Relaxed structures: R-3c AlF3(01-12) on I-42m NiSi3P4(102)

3 cells of AlF3(01-12) on 1 of NiSi3P4(102), with [01-1-1] along [010]; the film is strained by +3.2% and +1.5% in the plane and +0.1% along its normal. The learned potential PET-MAD placed the film on the substrate, for up to three pairs of terminations. DFT then relaxed up to 6 Å on each side of the interface, with the rest of the substrate held and the rest of the film rigid, and the same atoms of each slab alone.

The interface (36 Al, 108 F, 13 Ni, 52 P and 39 Si atoms), relaxed in r2SCAN+rVV10:
248
Lattice="5.1548 0 0 0 14.6 0 0 0 60.48" pbc="T T F"
P 1.194 1.849 7.859
P 1.347 5.435 8.442
P 1.139 9.335 8.53
P 1.273 12.862 8.612
Si 0.567 0.312 9.247
Si 0.593 3.485 9.168
Ni 0.561 7.343 9.163
Si 0.396 11.055 9.715
Ni 2.15 1.862 10.162
P 3.755 3.537 10.348
Si 2.522 5.512 10.282
P 3.929 7.311 10.316
Si 2.401 8.995 10.293
P 3.768 0.256 10.377
Si 2.579 12.913 10.407
P 3.577 10.94 10.623
Ni 0.059 11.024 12.087
Si 5.069 0.112 12.223
P 1.27 1.906 12.181
Si 5.077 3.7 12.18
Si 0.009 7.294 12.212
P 1.24 9.179 12.238
P 1.217 12.854 12.246
P 1.344 5.462 12.286
Si 2.577 1.87 14.043
P 3.823 3.772 14.028
Ni 2.577 5.52 14.043
Si 2.577 9.17 14.043
P 3.91 11.01 13.967
Si 2.577 12.82 14.043
P 3.91 0.03 14.12
P 3.823 7.268 14.058
P 1.332 5.53 15.792
Ni 0 0.04 15.868
P 1.245 1.788 15.883
Si 0 3.69 15.868
Si 0 7.34 15.868
P 1.332 9.15 15.945
Si 0 10.99 15.868
P 1.245 12.892 15.853
P 3.91 0.05 17.617
Si 2.577 1.86 17.693
Si 2.577 5.51 17.693
P 3.823 7.412 17.678
Ni 2.577 9.16 17.693
P 3.823 10.908 17.708
Si 2.577 12.81 17.693
P 3.91 3.67 17.77
P 1.332 9.17 19.442
Si 0 0.03 19.518
P 1.245 1.932 19.503
Ni 0 3.68 19.518
P 1.245 5.428 19.533
Si 0 7.33 19.518
Si 0 10.98 19.518
P 1.332 12.79 19.595
Si 2.577 1.85 21.343
P 3.91 3.69 21.267
Si 2.577 5.5 21.343
Si 2.577 9.15 21.343
P 3.823 11.052 21.328
Ni 2.577 12.8 21.343
P 3.91 7.31 21.42
P 3.823 14.548 21.358
P 1.332 12.81 23.092
Si 0 0.02 23.168
P 1.332 1.83 23.245
Si 0 3.67 23.168
P 1.245 5.572 23.153
Ni 0 7.32 23.168
P 1.245 9.068 23.183
Si 0 10.97 23.168
P 3.91 7.33 24.917
P 3.823 0.092 24.978
Ni 2.577 1.84 24.993
P 3.823 3.588 25.008
Si 2.577 5.49 24.993
Si 2.577 9.14 24.993
Si 2.577 12.79 24.993
P 3.91 10.95 25.07
Si 5.129 0.04 26.843
P 1.324 1.868 26.767
Si 5.133 7.251 26.779
P 1.267 9.126 26.808
P 1.24 12.759 26.801
Si 5.077 3.646 26.873
P 1.31 5.429 26.931
Ni 0.069 10.924 26.904
P 3.612 11.043 28.359
P 3.87 7.138 28.644
Si 2.661 9.08 28.636
P 3.896 0.017 28.731
P 3.669 3.764 28.685
Si 2.406 12.972 28.718
Si 2.418 1.72 28.797
Ni 2.304 5.606 28.879
Si 0.373 10.906 29.32
Si 0.663 7.079 29.76
Ni 0.533 14.481 29.867
Si 0.054 3.575 30.389
P 1.319 9.127 30.411
P 1.261 12.549 30.494
P 1.278 1.716 30.708
P 1.296 5.345 30.928
F 4.041 3.6 31.687
F 4 8.68 31.69
F 3.891 13.639 31.734
F 2.899 6.912 33.18
F 0.343 7.273 33.211
F 2.859 11.776 33.176
F 0.293 12.097 33.195
F 2.952 2.033 33.282
F 0.362 2.467 33.317
Al 1.449 5.895 33.42
Al 4.022 8.343 33.351
Al 3.992 13.223 33.36
Al 1.458 1.069 33.518
Al 4.021 3.444 33.53
Al 1.447 10.812 33.599
F 0.021 0.022 33.666
F 2.547 4.455 33.687
F 5.114 4.857 33.709
F 2.537 9.412 33.698
F 0.035 9.745 33.681
F 2.494 14.246 33.724
F 1.501 6.244 35.201
F 4.062 8.017 35.167
F 4.061 12.856 35.178
F 1.495 1.472 35.265
F 4.048 3.071 35.266
F 1.499 11.235 35.289
F 0.41 9.42 36.649
F 2.987 9.743 36.649
F 3.001 0.007 36.685
F 0.414 4.522 36.67
F 2.998 4.858 36.666
F 0.422 14.265 36.673
Al 4.12 8.36 36.934
Al 4.123 13.221 36.947
Al 1.547 1.045 36.993
Al 4.119 3.481 36.995
Al 1.548 5.901 36.959
Al 1.545 10.784 37.008
F 0.1 6.971 37.23
F 2.679 7.292 37.244
F 0.092 2.095 37.291
F 2.665 2.437 37.303
F 0.083 11.83 37.286
F 2.684 12.165 37.293
F 1.613 0.578 38.716
F 4.168 3.934 38.712
F 1.613 5.445 38.716
F 4.168 8.8 38.712
F 1.613 10.312 38.716
F 4.168 13.667 38.712
F 3.19 2.037 40.135
F 0.603 2.433 40.102
F 3.19 6.904 40.135
F 0.603 7.3 40.102
F 3.19 11.771 40.135
F 0.603 12.167 40.102
Al 1.707 1.028 40.447
Al 4.285 3.462 40.44
Al 1.707 5.895 40.447
Al 4.285 8.328 40.44
Al 1.707 10.762 40.447
Al 4.285 13.195 40.44
F 0.228 0.014 40.761
F 2.804 4.477 40.763
F 0.228 4.88 40.761
F 2.804 9.343 40.763
F 0.228 9.747 40.761
F 2.804 14.21 40.763
F 1.795 1.5 42.172
F 4.394 3.012 42.175
F 1.795 6.367 42.172
F 4.394 7.878 42.175
F 1.795 11.234 42.172
F 4.394 12.745 42.175
F 3.385 0 43.562
F 0.817 4.471 43.595
F 3.385 4.867 43.562
F 0.817 9.337 43.595
F 3.385 9.733 43.562
F 0.817 14.204 43.595
Al 1.912 1.028 43.9
Al 4.489 3.462 43.906
Al 1.912 5.895 43.9
Al 4.489 8.328 43.906
Al 1.912 10.761 43.9
Al 4.489 13.195 43.906
F 0.431 2.043 44.222
F 3.009 2.447 44.221
F 0.431 6.91 44.222
F 3.009 7.314 44.221
F 0.431 11.777 44.222
F 3.009 12.181 44.221
F 2.021 0.578 45.635
F 4.576 3.934 45.632
F 2.021 5.445 45.635
F 4.576 8.8 45.632
F 2.021 10.312 45.635
F 4.576 13.667 45.632
F 1.011 2.433 47.022
F 1.011 7.3 47.022
F 1.011 12.167 47.022
F 3.598 2.037 47.055
F 3.598 6.904 47.055
F 3.598 11.771 47.055
Al 4.691 3.462 47.328
Al 4.691 8.329 47.328
Al 4.691 13.195 47.328
Al 2.116 1.032 47.407
Al 2.116 5.898 47.407
Al 2.116 10.765 47.407
F 3.225 4.484 47.697
F 0.645 4.858 47.69
F 3.225 9.351 47.697
F 0.645 9.725 47.69
F 3.225 14.217 47.697
F 0.645 14.592 47.69
F 4.773 2.961 49.033
F 4.773 7.828 49.033
F 4.773 12.694 49.033
F 2.17 1.453 49.175
F 2.17 6.319 49.175
F 2.17 11.186 49.175
F 0.99 4.602 50.609
F 3.691 4.842 50.582
F 0.99 9.469 50.609
F 3.691 9.709 50.582
F 0.99 14.335 50.609
F 3.691 14.576 50.582
Al 4.794 3.463 50.693
Al 4.794 8.33 50.693
Al 4.794 13.197 50.693
Al 2.226 1.066 51.032
Al 2.226 5.933 51.032
Al 2.226 10.8 51.032
F 0.787 2.235 51.237
F 3.426 2.471 51.2
F 0.787 7.102 51.237
F 3.426 7.337 51.2
F 0.787 11.969 51.237
F 3.426 12.204 51.2
F 2.291 0.611 52.634
F 2.291 5.478 52.634
F 2.291 10.344 52.634

The strained slab of R-3c AlF3(01-12) alone (36 Al and 108 F atoms), relaxed in r2SCAN+rVV10:
144
Lattice="5.1548 0 0 0 14.6 0 0 0 34.56" pbc="T T F"
F 4.014 3.887 6.847
F 4.016 8.756 6.848
F 4.019 13.62 6.845
F 2.829 2.047 8.25
F 0.313 2.231 8.235
F 0.313 7.099 8.233
F 2.831 11.777 8.248
F 0.311 11.963 8.228
F 2.829 6.915 8.25
Al 4.055 3.426 8.439
Al 4.056 8.293 8.44
Al 4.055 13.159 8.438
Al 1.486 1.026 8.761
Al 1.485 5.894 8.758
Al 1.484 10.761 8.758
F 2.612 4.539 8.878
F 0.161 4.732 8.877
F 2.615 9.411 8.875
F 0.158 9.601 8.874
F 2.613 14.271 8.882
F 0.16 14.465 8.872
F 4.093 3.037 10.279
F 4.091 7.904 10.281
F 4.08 12.777 10.28
F 1.515 1.533 10.418
F 1.512 6.398 10.416
F 1.513 11.263 10.416
F 0.432 4.524 11.767
F 2.997 4.829 11.756
F 0.429 9.392 11.769
F 2.998 9.7 11.756
F 0.427 14.264 11.768
F 2.998 14.567 11.755
Al 4.144 3.458 12.044
Al 4.142 8.325 12.045
Al 4.142 13.193 12.045
Al 1.568 1.026 12.126
Al 1.569 5.892 12.125
Al 1.567 10.76 12.125
F 0.122 2.088 12.406
F 2.714 2.399 12.408
F 0.127 6.959 12.408
F 2.712 7.266 12.409
F 0.124 11.826 12.411
F 2.711 12.135 12.406
F 1.633 0.547 13.827
F 4.189 3.903 13.824
F 1.633 5.414 13.827
F 4.189 8.769 13.824
F 1.633 10.28 13.827
F 4.189 13.636 13.824
F 3.211 2.006 15.246
F 0.624 2.402 15.213
F 3.211 6.873 15.246
F 0.624 7.269 15.213
F 3.211 11.739 15.246
F 0.624 12.135 15.213
Al 1.728 0.997 15.558
Al 4.306 3.43 15.551
Al 1.728 5.864 15.558
Al 4.306 8.297 15.551
Al 1.728 10.731 15.558
Al 4.306 13.164 15.551
F 2.825 4.446 15.874
F 0.248 4.849 15.872
F 2.825 9.312 15.874
F 0.248 9.716 15.872
F 2.825 14.179 15.874
F 0.248 14.583 15.872
F 1.816 1.469 17.283
F 4.415 2.981 17.287
F 1.816 6.336 17.283
F 4.415 7.847 17.287
F 1.816 11.203 17.283
F 4.415 12.714 17.287
F 0.838 4.439 18.706
F 3.405 4.835 18.673
F 0.838 9.306 18.706
F 3.405 9.702 18.673
F 0.838 14.173 18.706
F 3.405 14.569 18.673
Al 1.933 0.997 19.011
Al 4.509 3.431 19.017
Al 1.933 5.864 19.011
Al 4.509 8.297 19.017
Al 1.933 10.73 19.011
Al 4.509 13.164 19.017
F 0.451 2.012 19.334
F 3.03 2.416 19.332
F 0.451 6.879 19.334
F 3.03 7.283 19.332
F 0.451 11.746 19.334
F 3.03 12.149 19.332
F 2.041 0.547 20.746
F 4.597 3.903 20.743
F 2.041 5.414 20.746
F 4.597 8.769 20.743
F 2.041 10.28 20.746
F 4.597 13.636 20.743
F 1.032 2.402 22.133
F 1.032 7.269 22.133
F 1.032 12.135 22.133
F 3.619 2.006 22.166
F 3.619 6.873 22.166
F 3.619 11.739 22.166
Al 4.712 3.431 22.439
Al 4.712 8.297 22.439
Al 4.712 13.164 22.439
Al 2.136 1 22.518
Al 2.136 5.867 22.518
Al 2.136 10.734 22.518
F 3.245 4.453 22.808
F 0.666 4.827 22.801
F 3.245 9.319 22.808
F 0.666 9.694 22.801
F 3.245 14.186 22.808
F 0.666 14.56 22.801
F 4.793 2.93 24.145
F 4.793 7.796 24.145
F 4.793 12.663 24.145
F 2.191 1.421 24.286
F 2.191 6.288 24.286
F 2.191 11.155 24.286
F 1.011 4.571 25.72
F 3.712 4.811 25.693
F 1.011 9.438 25.72
F 3.712 9.678 25.693
F 1.011 14.304 25.72
F 3.712 14.544 25.693
Al 4.815 3.432 25.804
Al 4.815 8.299 25.804
Al 4.815 13.166 25.804
Al 2.247 1.035 26.143
Al 2.247 5.902 26.143
Al 2.247 10.768 26.143
F 0.808 2.204 26.348
F 3.446 2.439 26.311
F 0.808 7.071 26.348
F 3.446 7.306 26.311
F 0.808 11.937 26.348
F 3.446 12.173 26.311
F 2.312 0.58 27.745
F 2.312 5.446 27.745
F 2.312 10.313 27.745
